Relaxed structures from a DFT study of randomly placed interstitial B atoms in Cu (Fm-3m); 2.9 per 100 lattice sites

They can include metastable forms, forms that only their symmetry keeps from distorting, and reference structures, such as a clean host or a free molecule. Many lattices were held, and may come from another functional. Learned potentials proposed many of the starting structures, and made any amorphous part.

A periodic cell (6 B and 208 Cu atoms), relaxed in PBEsol with the lattice free:
214
Lattice="3.5858 -8.9848 8.9998 3.5886 -7.1803 -10.7932 12.5956 5.4066 -0.0024" pbc="T T T"
Cu 16.177 -1.788 -10.773
Cu 5.388 -7.214 -8.97
Cu 10.8 -5.53 -8.995
Cu 7.196 -5.409 -8.979
Cu 8.821 -3.576 -9.002
B 10.76 -3.588 -8.996
Cu 12.702 -3.576 -9.022
Cu 16.158 -3.565 -8.978
Cu 14.391 -1.755 -9.002
Cu 5.397 -8.975 -7.223
Cu 9.008 -8.957 -7.224
Cu 7.204 -7.16 -7.216
Cu 10.797 -7.198 -7.187
Cu 3.581 -7.139 -7.227
Cu 5.403 -5.389 -7.209
Cu 9.001 -5.383 -7.198
Cu 12.589 -5.385 -7.199
Cu 16.156 -5.395 -7.24
Cu 7.18 -3.598 -7.166
Cu 14.357 -3.568 -7.222
Cu 12.573 -1.79 -7.212
Cu 14.393 0.038 -7.213
Cu 10.775 -3.577 -7.052
Cu 16.138 -3.519 -5.594
Cu 12.569 0.019 -5.537
Cu 9.131 -10.705 -5.435
Cu 10.825 -8.932 -5.399
Cu 7.226 -8.836 -5.423
Cu 5.392 -7.151 -5.411
Cu 12.594 -7.16 -5.405
Cu 16.143 -7.217 -5.42
Cu 9.02 -7.149 -5.403
Cu 3.615 -5.364 -5.419
Cu 7.198 -5.393 -5.403
Cu 10.793 -5.4 -5.381
Cu 14.391 -5.386 -5.41
Cu 1.797 -3.6 -5.391
Cu 5.408 -3.594 -5.398
Cu 8.968 -3.594 -5.371
Cu 12.594 -3.602 -5.397
Cu 7.195 -1.803 -5.393
Cu 10.764 -1.766 -5.377
Cu 14.367 -1.751 -5.402
B 7.171 -10.795 -5.347
Cu 5.209 -10.747 -5.35
B 16.252 -3.652 -3.671
Cu 8.983 -12.402 -3.638
Cu 10.819 -10.733 -3.59
Cu 14.368 -10.726 -3.619
Cu 8.995 -8.959 -3.592
Cu 12.572 -8.966 -3.595
Cu 16.166 -8.955 -3.596
Cu 5.584 -8.924 -3.555
Cu 10.783 -7.177 -3.591
Cu 14.325 -7.218 -3.596
Cu 17.968 -7.198 -3.59
Cu 3.623 -7.096 -3.593
Cu 7.241 -7.112 -3.583
Cu 5.407 -5.358 -3.593
Cu 9.004 -5.372 -3.592
Cu 12.567 -5.397 -3.593
Cu 3.639 -3.578 -3.59
Cu 7.191 -3.604 -3.593
Cu 10.773 -3.608 -3.608
Cu 14.292 -3.613 -3.578
Cu 12.551 -1.903 -3.584
Cu 5.423 -1.803 -3.597
Cu 8.963 -1.815 -3.591
Cu 7.214 -0.007 -3.599
Cu 10.622 0.022 -3.591
B 12.568 0.036 -3.592
Cu 14.514 0.062 -3.58
Cu 12.574 1.976 -3.604
Cu 16.104 -5.579 -3.545
Cu 7.188 -10.762 -3.406
Cu 14.373 -12.549 -1.94
Cu 7.195 -12.605 -1.766
Cu 10.748 -12.576 -1.83
Cu 5.349 -10.81 -1.783
Cu 9.02 -10.75 -1.751
Cu 12.561 -10.76 -1.797
Cu 16.153 -10.746 -1.794
Cu 10.783 -8.958 -1.798
Cu 14.353 -8.955 -1.801
Cu 17.941 -8.978 -1.771
Cu 7.261 -8.928 -1.751
Cu 9.009 -7.155 -1.787
Cu 12.559 -7.174 -1.794
Cu 16.154 -7.223 -1.751
Cu 5.415 -7.134 -1.794
Cu 3.616 -5.358 -1.759
Cu 7.21 -5.366 -1.784
Cu 10.781 -5.381 -1.794
Cu 14.344 -5.41 -1.766
Cu 1.796 -3.57 -1.769
Cu 5.417 -3.585 -1.787
Cu 9.004 -3.59 -1.799
Cu 12.549 -3.605 -1.778
Cu 3.631 -1.826 -1.783
Cu 7.206 -1.814 -1.801
Cu 10.768 -1.786 -1.793
Cu 14.374 -1.763 -1.784
Cu 5.441 -0.027 -1.797
Cu 8.957 0.009 -1.779
Cu 10.771 1.817 -1.799
Cu 12.567 3.621 -1.778
Cu 16.14 -3.57 -1.713
Cu 8.976 -14.393 -1.632
Cu 12.58 0.029 -1.65
Cu 5.411 -8.974 -0.135
Cu 7.168 -14.364 0.024
Cu 9.007 -12.56 0.033
Cu 7.203 -10.786 -0.017
Cu 10.765 -10.749 0.013
Cu 14.347 -10.628 0.009
Cu 9.025 -8.952 0.009
Cu 16.168 -8.957 0.036
Cu 12.532 -8.944 0.007
Cu 3.587 -7.165 0.017
Cu 10.78 -7.158 0.007
Cu 14.344 -7.189 0.01
Cu 17.979 -7.186 -0.012
Cu 7.212 -7.147 0.018
Cu 9.002 -5.366 0.007
Cu 12.559 -5.389 0.009
Cu 16.15 -5.396 0.01
Cu 5.412 -5.349 -0.006
Cu 3.599 -3.583 0.017
Cu 7.218 -3.575 0
Cu 10.788 -3.583 0.003
Cu 14.32 -3.578 -0.007
Cu 1.79 -1.81 0.022
Cu 5.411 -1.803 -0.003
Cu 9.001 -1.798 -0.006
Cu 12.568 -1.796 0.014
Cu 3.615 -0.005 -0.007
Cu 7.201 -0.03 -0.013
Cu 10.762 0.013 0.015
Cu 14.399 0.024 0.02
Cu 5.428 1.798 0.013
Cu 8.985 1.802 -0.017
Cu 12.577 1.835 0.025
Cu 10.8 3.61 -0.017
Cu 7.208 -12.587 1.799
Cu 5.397 -10.91 1.794
Cu 9.008 -10.79 1.809
Cu 12.555 -10.768 1.816
B 5.372 -8.96 1.797
Cu 7.329 -8.983 1.795
Cu 10.768 -8.974 1.81
Cu 14.324 -8.943 1.808
Cu 9.024 -7.152 1.805
Cu 12.547 -7.172 1.813
Cu 16.146 -7.163 1.785
Cu 5.41 -7.017 1.811
Cu 3.573 -5.368 1.79
Cu 10.788 -5.363 1.803
Cu 14.325 -5.405 1.8
Cu 7.235 -5.343 1.805
Cu 1.772 -3.59 1.785
Cu 5.421 -3.584 1.778
Cu 9.013 -3.569 1.792
Cu 12.576 -3.586 1.803
Cu 16.02 -3.593 1.76
Cu 3.605 -1.785 1.771
Cu 7.21 -1.784 1.79
Cu 10.795 -1.792 1.794
Cu 14.349 -1.761 1.798
Cu 5.389 -0.023 1.787
Cu 9.013 -0.024 1.794
Cu 12.581 0.011 1.779
Cu 10.792 1.79 1.785
Cu 3.589 -3.572 3.488
Cu 7.215 -10.8 3.608
Cu 9.02 -8.986 3.617
Cu 12.534 -8.973 3.589
Cu 3.577 -7.229 3.55
Cu 7.228 -7.178 3.576
Cu 10.784 -7.167 3.601
Cu 14.349 -7.159 3.607
Cu 9.008 -5.372 3.596
Cu 12.556 -5.375 3.606
Cu 5.403 -5.336 3.6
Cu 16.161 -5.348 3.571
Cu 7.24 -3.563 3.571
Cu 10.782 -3.579 3.595
Cu 14.337 -3.586 3.595
Cu 9.01 -1.782 3.588
Cu 12.566 -1.783 3.58
Cu 10.785 0.008 3.582
Cu 14.377 0.014 3.6
Cu 5.413 -9.036 3.727
Cu 5.427 -7.194 5.281
Cu 5.419 -10.811 5.415
Cu 7.242 -9.004 5.417
Cu 9.025 -7.189 5.371
Cu 12.538 -7.153 5.399
Cu 3.568 -5.56 5.387
Cu 7.231 -5.386 5.374
Cu 10.771 -5.362 5.404
Cu 14.343 -5.344 5.39
Cu 8.982 -3.569 5.385
Cu 12.549 -3.573 5.39
Cu 16.155 -3.599 5.408
Cu 10.77 -1.787 5.382
Cu 14.337 -1.829 5.372
Cu 5.401 -9.116 7.196
Cu 3.447 -7.252 7.226
B 5.396 -7.16 7.227
Cu 7.347 -7.192 7.187
Cu 10.763 -7.194 7.177
Cu 8.995 -5.356 7.171
Cu 12.578 -5.381 7.174
Cu 14.325 -3.6 7.207

A periodic cell (6 B and 208 Cu atoms), relaxed in PBEsol with the lattice free:
214
Lattice="3.5932 -7.2199 -10.7924 -10.7971 3.6044 -7.197 7.1811 10.8003 -3.5795" pbc="T T T"
B -1.805 5.32 -19.87
Cu 0.138 5.364 -19.774
Cu -3.621 1.721 -19.725
Cu -1.761 3.383 -19.721
Cu -5.386 -1.816 -17.957
Cu -3.623 -0.022 -17.951
Cu -3.616 3.561 -17.968
Cu 0.004 3.553 -17.955
Cu 1.791 5.37 -17.956
Cu 0.005 7.176 -17.96
Cu -1.803 1.728 -17.925
Cu -1.808 5.376 -17.892
Cu -5.393 -3.603 -16.196
Cu -7.169 -1.803 -16.174
Cu -3.618 -1.802 -16.165
Cu -5.407 -0.003 -16.174
Cu -1.829 -0.02 -16.158
Cu -3.621 1.786 -16.173
Cu -0.008 1.774 -16.166
Cu 3.558 1.787 -16.189
Cu -1.816 3.567 -16.175
Cu 1.778 3.575 -16.177
Cu 5.293 3.606 -16.21
Cu -3.614 5.377 -16.171
Cu -0.015 5.372 -16.17
Cu 3.539 5.394 -16.194
Cu -1.804 7.178 -16.166
Cu 1.763 7.176 -16.177
Cu -0.015 8.975 -16.179
Cu 5.335 5.397 -14.486
Cu -3.635 -3.622 -14.414
Cu -0.02 -3.608 -14.413
Cu -5.418 -1.82 -14.398
Cu -1.826 -1.814 -14.398
Cu 1.784 -1.786 -14.422
Cu -7.191 0.002 -14.396
Cu -3.627 -0.009 -14.376
Cu -0.016 -0.02 -14.411
Cu 3.572 -0.019 -14.385
Cu -5.415 1.808 -14.397
Cu -1.834 1.79 -14.405
Cu 1.795 1.772 -14.398
Cu 5.364 1.765 -14.407
Cu -3.609 3.595 -14.383
Cu -0.024 3.581 -14.396
Cu 3.546 3.574 -14.38
Cu 7.178 3.615 -14.353
Cu -5.396 5.384 -14.378
Cu -1.809 5.364 -14.386
Cu 1.747 5.379 -14.397
Cu -3.586 7.169 -14.385
Cu -0.025 7.172 -14.384
Cu 3.544 7.191 -14.384
Cu -1.778 8.974 -14.383
Cu 1.734 8.962 -14.39
B 1.824 -5.33 -12.655
Cu -3.633 -1.859 -12.652
Cu -0.017 1.767 -12.7
Cu -0.126 -5.435 -12.649
Cu -1.841 -3.602 -12.628
Cu 1.787 -3.41 -12.592
Cu -0.053 -1.81 -12.632
Cu 3.618 -1.789 -12.592
Cu 1.795 -0.051 -12.597
Cu -8.953 -0.001 -12.601
Cu -5.465 -0.015 -12.645
Cu -1.817 -0.002 -12.62
Cu 3.564 1.747 -12.584
Cu -7.174 1.809 -12.584
Cu -3.655 1.815 -12.633
Cu 5.32 3.458 -12.582
Cu -5.41 3.614 -12.588
Cu -1.818 3.566 -12.56
Cu 1.755 3.564 -12.58
Cu -3.599 5.387 -12.592
Cu -0.015 5.386 -12.595
Cu 3.415 5.395 -12.578
Cu -5.375 7.182 -12.603
Cu -1.796 7.16 -12.591
Cu 1.736 7.201 -12.571
Cu 5.394 7.332 -12.569
Cu -3.537 8.939 -12.598
Cu 3.546 8.949 -12.567
Cu -0.042 8.976 -12.573
Cu -1.8 10.786 -12.587
Cu 5.34 -0.026 -12.538
Cu 7.054 1.782 -12.528
Cu 9.013 3.665 -12.544
B 5.36 5.393 -12.539
Cu 7.3 5.438 -12.532
Cu -3.704 -0.09 -11.008
Cu -0.009 -3.591 -10.813
Cu 3.629 -3.602 -10.791
Cu -1.836 -1.811 -10.824
Cu 1.839 -1.821 -10.752
Cu 5.385 -1.817 -10.764
Cu 0.036 -0.178 -10.813
Cu -7.202 -0.007 -10.804
Cu 3.582 -0.028 -10.754
Cu -8.958 1.807 -10.813
Cu -5.39 1.807 -10.786
Cu 1.856 1.784 -10.773
Cu -7.179 3.615 -10.795
Cu 3.579 3.599 -10.766
Cu 7.173 3.587 -10.756
Cu -3.654 3.66 -10.791
Cu -0.026 3.708 -10.758
Cu -5.416 5.432 -10.784
Cu -1.827 5.411 -10.78
Cu 1.765 5.409 -10.755
Cu -3.603 7.179 -10.788
Cu -0.032 7.177 -10.779
Cu 3.583 7.186 -10.756
Cu -5.378 8.96 -10.8
Cu -1.809 8.968 -10.783
Cu 1.757 8.979 -10.763
Cu -3.567 10.777 -10.772
Cu -0.045 10.783 -10.778
Cu -1.782 12.597 -10.804
Cu -3.607 14.369 -10.787
Cu 1.839 -5.379 -10.709
Cu -2.081 1.736 -10.704
B -0.132 1.759 -10.75
Cu 5.344 1.766 -10.734
Cu 9.019 5.396 -10.74
Cu 7.206 7.203 -10.73
Cu 5.402 5.388 -10.6
B -3.519 0.133 -9.093
Cu 1.85 -3.596 -8.964
Cu 0.076 -1.853 -8.956
Cu 3.604 -1.801 -8.973
Cu -5.496 -0.013 -8.984
Cu 1.798 -0.007 -8.953
Cu 5.395 -0.015 -8.976
Cu -7.2 1.806 -9.007
Cu 3.592 1.788 -8.962
Cu -8.951 3.591 -9.004
Cu -1.806 3.635 -8.96
Cu 1.799 3.606 -8.962
Cu 5.394 3.556 -8.95
Cu -5.479 3.683 -8.973
Cu -7.234 5.439 -8.985
Cu -3.621 5.406 -8.974
Cu -0.014 5.419 -8.955
Cu 3.566 5.377 -8.963
Cu 7.237 5.374 -8.955
Cu -5.403 7.206 -8.975
Cu -1.815 7.18 -8.98
Cu 1.769 7.194 -8.992
Cu 5.406 7.213 -8.955
Cu -3.571 8.941 -8.977
Cu -0.032 8.974 -8.99
Cu 3.572 8.996 -8.987
Cu -1.795 10.76 -8.98
Cu 1.731 10.802 -8.988
Cu -0.061 12.597 -8.983
Cu -1.588 -0.048 -8.947
Cu -3.71 2.044 -8.883
Cu 0.034 1.831 -8.806
Cu 3.576 7.188 -7.276
Cu 3.55 10.84 -7.275
Cu -1.782 -1.798 -7.162
Cu 1.832 -1.807 -7.163
Cu 3.605 0 -7.181
Cu -5.471 1.827 -7.17
Cu -7.213 3.623 -7.182
Cu -0.003 3.637 -7.152
Cu 3.6 3.582 -7.187
Cu -5.434 5.438 -7.172
Cu -1.812 5.422 -7.181
Cu 1.78 5.393 -7.179
Cu 5.423 5.362 -7.226
Cu -3.607 7.189 -7.167
Cu -0.026 7.202 -7.191
Cu 7.271 7.175 -7.23
Cu -1.816 8.986 -7.181
Cu 1.747 9.011 -7.222
Cu 5.398 8.979 -7.184
Cu -0.045 10.788 -7.197
Cu 1.722 12.615 -7.215
Cu -3.622 0.011 -7.115
Cu 0.059 -0.024 -7.121
Cu -1.825 1.812 -7.149
Cu 1.842 1.806 -7.146
Cu -3.638 3.689 -7.137
Cu 5.608 7.105 -5.469
Cu 3.497 9.201 -5.466
Cu 0.029 -1.808 -5.376
Cu -1.786 -0.032 -5.407
Cu 1.842 0.002 -5.377
Cu -3.66 1.839 -5.431
Cu 0.027 1.809 -5.431
Cu 3.621 1.816 -5.385
Cu -5.437 3.625 -5.389
Cu -1.812 3.643 -5.42
Cu 1.795 3.604 -5.377
Cu 3.615 5.306 -5.397
Cu -3.622 5.426 -5.377
Cu -0.014 5.404 -5.379
Cu -1.801 7.206 -5.399
Cu 1.706 7.204 -5.397
Cu 7.259 8.993 -5.43
Cu 5.415 10.744 -5.449
B 3.68 7.277 -5.307
Cu -1.807 1.808 -3.799
Cu 5.342 8.919 -3.824
Cu 0.037 0.006 -3.63
Cu 1.828 1.807 -3.621
Cu -0.007 3.601 -3.596
Cu 3.601 3.598 -3.586
Cu 1.793 5.4 -3.584
Cu 3.588 7.152 -3.375
Cu 0.17 1.784 -1.792
Cu 1.808 3.622 -1.795

A periodic cell (6 B and 208 Cu atoms), relaxed in PBEsol with the lattice free:
214
Lattice="0.0359 7.1869 10.736 0.0269 -10.804 7.173 14.45 -0.0026 0.0492" pbc="T T T"
Cu 12.61 -0.075 1.749
Cu 0.006 -1.799 1.78
Cu 3.628 -1.796 1.813
Cu 7.218 -1.823 1.812
Cu 10.817 -1.844 1.801
Cu 1.806 0.023 1.807
Cu 5.438 -0.026 1.799
Cu 8.996 -0.03 1.795
Cu 12.321 1.778 3.25
Cu 10.801 -0.09 3.536
Cu 9.047 1.794 3.529
Cu 1.813 -5.412 3.602
Cu 0.02 -3.609 3.566
Cu 3.62 -3.615 3.584
Cu 7.214 -3.618 3.588
Cu 10.834 -3.617 3.587
Cu 12.642 -1.853 3.57
Cu 1.816 -1.805 3.555
Cu 5.43 -1.817 3.592
Cu 9.005 -1.848 3.57
Cu 3.628 -0.015 3.581
Cu 7.206 -0.011 3.568
Cu 1.814 1.801 3.614
Cu 5.415 1.786 3.594
Cu 14.422 -0.008 3.652
B 14.182 2.115 3.929
B 12.991 1.689 5.122
Cu 9.028 -0.008 5.242
Cu 9.01 -3.673 5.334
Cu 0.052 -1.832 5.342
Cu 10.908 1.77 5.333
Cu 1.822 -7.192 5.403
Cu 5.437 -7.198 5.389
Cu 9.027 -7.19 5.39
Cu 12.647 -7.196 5.431
Cu 3.63 -5.404 5.376
Cu 7.22 -5.423 5.37
Cu 10.823 -5.401 5.359
Cu 14.457 -5.394 5.41
Cu 1.84 -3.603 5.358
Cu 5.434 -3.627 5.372
Cu 12.646 -3.579 5.375
Cu 3.663 -1.851 5.367
Cu 10.787 -1.861 5.392
Cu 7.223 -1.828 5.379
Cu 12.628 -0.23 5.408
Cu 1.934 -0.118 5.395
Cu 5.404 -0.017 5.36
Cu 3.609 1.781 5.393
Cu 7.213 1.779 5.357
Cu 5.433 3.572 5.373
Cu 0.429 1.683 5.699
Cu 1.838 -9.076 7.117
Cu 3.672 -7.228 7.14
Cu 1.825 -5.392 7.125
Cu 12.59 -5.373 7.106
Cu 14.466 -3.55 7.149
Cu 11.068 3.524 7.134
Cu 5.458 -9.007 7.185
Cu 8.972 -8.98 7.156
Cu 12.642 -8.996 7.23
Cu 7.226 -7.184 7.186
Cu 10.81 -7.164 7.166
Cu 14.47 -7.182 7.236
Cu 5.423 -5.42 7.176
Cu 9.022 -5.385 7.176
Cu 7.186 -3.671 7.176
Cu 3.654 -3.619 7.169
Cu 10.847 -3.642 7.169
Cu 9.004 -2.075 7.166
Cu 12.664 -1.856 7.219
Cu 1.877 -1.832 7.179
Cu 5.429 -1.85 7.177
B 9.054 -0.171 7.194
Cu 0.071 -0.13 7.227
Cu 3.69 -0.055 7.2
Cu 7.102 -0.022 7.171
Cu 10.995 -0.012 7.211
Cu 12.783 1.725 7.183
Cu 5.405 1.776 7.185
Cu 9.066 1.785 7.164
Cu 3.714 3.578 7.214
Cu 7.146 3.583 7.182
B 9.127 3.745 7.2
Cu 14.468 -10.775 7.253
Cu 0.086 3.51 7.252
Cu 2.019 1.753 7.356
Cu 10.704 -9.004 8.813
Cu 1.966 -7.441 8.847
Cu 14.212 -5.22 8.844
Cu 12.61 -7.134 8.921
Cu 3.709 -9.077 8.972
Cu 7.239 -9.006 8.973
Cu 14.441 -8.991 9.023
Cu 5.438 -7.215 8.972
Cu 9.017 -7.163 8.965
Cu 3.679 -5.41 8.987
Cu 7.217 -5.409 8.982
Cu 10.841 -5.373 8.967
Cu 5.456 -3.608 8.983
Cu 9.031 -3.65 9.014
Cu 1.863 -3.547 8.968
Cu 12.565 -3.52 8.991
Cu 0.033 -1.835 8.98
Cu 3.675 -1.819 8.988
Cu 7.259 -1.813 8.972
Cu 10.801 -1.791 8.976
Cu 1.878 -0.073 9.005
Cu 5.444 -0.026 9.008
Cu 12.698 -0.037 9.026
Cu 0.074 1.733 8.976
Cu 7.229 1.778 8.998
Cu 10.913 1.783 9.003
Cu 1.89 3.603 9.019
Cu 5.454 3.581 9.017
Cu 12.708 3.552 9.025
Cu 10.828 5.349 8.962
Cu 3.688 5.395 9.011
Cu 7.27 5.384 8.982
B 1.645 -5.545 9.127
Cu 9.055 0.025 9.132
Cu 3.711 1.771 9.058
Cu 9.053 3.544 9.14
Cu 0.042 5.379 9.152
Cu 0.255 -6.841 10.484
Cu 7.232 -7.217 10.744
Cu 10.822 -7.144 10.718
Cu 0.042 -3.592 10.723
Cu 10.839 7.148 10.736
Cu 3.659 7.18 10.746
Cu 3.659 -7.219 10.773
Cu 5.471 -5.406 10.775
Cu 9.028 -5.386 10.768
Cu 12.614 -5.329 10.758
Cu 7.245 -3.598 10.774
Cu 10.832 -3.58 10.789
Cu 3.724 -3.545 10.805
Cu 1.861 -1.821 10.789
Cu 5.481 -1.796 10.778
Cu 9.047 -1.806 10.785
Cu 12.667 -1.809 10.793
Cu 0.054 -0.026 10.755
Cu 3.659 -0.033 10.792
Cu 7.242 -0.008 10.805
Cu 10.892 -0.015 10.806
Cu 1.86 1.763 10.759
Cu 5.466 1.775 10.805
Cu 9.069 1.772 10.846
Cu 12.701 1.761 10.787
Cu 0.061 3.541 10.785
Cu 3.658 3.587 10.793
Cu 7.236 3.57 10.804
Cu 10.892 3.556 10.799
Cu 12.641 5.348 10.786
Cu 1.874 5.401 10.803
Cu 5.471 5.382 10.77
Cu 9.051 5.38 10.784
Cu 7.251 7.177 10.76
Cu 2.041 -5.258 11.002
Cu 9.05 -7.234 12.428
Cu 12.825 -7.113 12.443
Cu 0.053 -5.314 12.447
Cu 9.051 -3.548 12.537
Cu 0.051 1.757 12.549
Cu 1.856 3.565 12.547
Cu 9.062 3.569 12.548
Cu 1.916 -7.169 12.598
Cu 3.796 -5.386 12.617
Cu 7.257 -5.401 12.569
Cu 10.841 -5.395 12.568
Cu 5.495 -3.581 12.575
Cu 12.661 -3.575 12.569
Cu 3.675 -1.788 12.583
Cu 7.261 -1.792 12.567
Cu 10.876 -1.797 12.573
Cu 14.485 -1.788 12.567
Cu 1.852 -0.017 12.562
Cu 5.455 -0.012 12.573
Cu 9.074 -0.033 12.566
Cu 12.691 -0.013 12.581
Cu 3.65 1.77 12.555
Cu 7.255 1.777 12.574
Cu 10.895 1.773 12.574
Cu 5.446 3.58 12.561
Cu 12.698 3.553 12.564
Cu 1.885 -3.522 12.654
Cu 2.058 -5.416 14.346
Cu 9.063 -5.156 14.345
Cu 7.27 -0.016 14.339
Cu 5.455 1.778 14.332
Cu 9.066 1.765 14.309
Cu 5.487 -5.394 14.394
Cu 12.609 -5.37 14.361
B 0.115 -5.347 14.389
Cu 3.72 -3.571 14.381
Cu 7.234 -3.556 14.363
Cu 10.896 -3.541 14.375
Cu 14.471 -3.41 14.409
Cu 1.874 -1.757 14.383
Cu 5.465 -1.782 14.355
Cu 9.07 -1.811 14.365
Cu 12.664 -1.76 14.384
Cu 3.66 -0.001 14.358
Cu 10.872 -0.016 14.358
Cu 14.494 -0.028 14.391
Cu 12.693 1.779 14.365
Cu 1.859 -3.637 16.109
Cu 3.682 -1.818 16.135
Cu 7.255 -1.794 16.133
Cu 5.494 -3.608 16.163
Cu 9.07 -3.573 16.182
Cu 12.684 -3.613 16.188
Cu 10.879 -1.8 16.18
Cu 14.485 -1.77 16.224
